Relaxed structures from a DFT study of the aqueous cleavage of the Si-H bond of SiH(SiH3)2-H (a cluster model of silicon) by water; 1 further explicit water

They can include metastable forms and fragments. Learned potentials proposed many of the starting structures.

The reactants' complex (12 H, 2 O and 3 Si atoms, singlet), relaxed in B3LYP-D4 in a continuum of water:
17
pbc="F F F"
Si 0.683 -1.745 -0.867
Si -0.494 0.221 -1.382
Si 0.88 2.104 -1.108
H -1.692 0.344 -0.508
O 0.034 0.329 2.533
O -1.94 -1.567 1.971
H 1.296 -1.645 0.483
H -0.208 -2.935 -0.9
H 1.772 -1.945 -1.86
H -0.962 0.154 -2.794
H 2.087 1.985 -1.968
H 0.161 3.353 -1.476
H 1.321 2.214 0.308
H -0.166 1.213 2.187
H -1.254 -0.88 2.133
H 0.862 0.082 2.091
H -2.379 -1.28 1.157

The products' complex (12 H, 2 O and 3 Si atoms, singlet), relaxed in B3LYP-D4 in a continuum of water:
17
pbc="F F F"
Si 1.217 -1.526 -0.959
Si -0.302 -1.301 0.828
Si 0.497 0.317 2.343
H 0.247 3.165 -1.243
O -1.859 0.935 -1.682
O -1.83 -0.933 0.281
H 0.736 -2.517 -1.961
H 2.541 -1.976 -0.448
H 1.405 -0.223 -1.651
H -0.421 -2.602 1.54
H 1.84 -0.076 2.851
H -0.418 0.473 3.507
H 0.622 1.64 1.674
H -1.59 0.531 -2.523
H -1.885 -0.239 -0.426
H -1.173 1.6 -1.503
H 0.372 2.732 -0.627
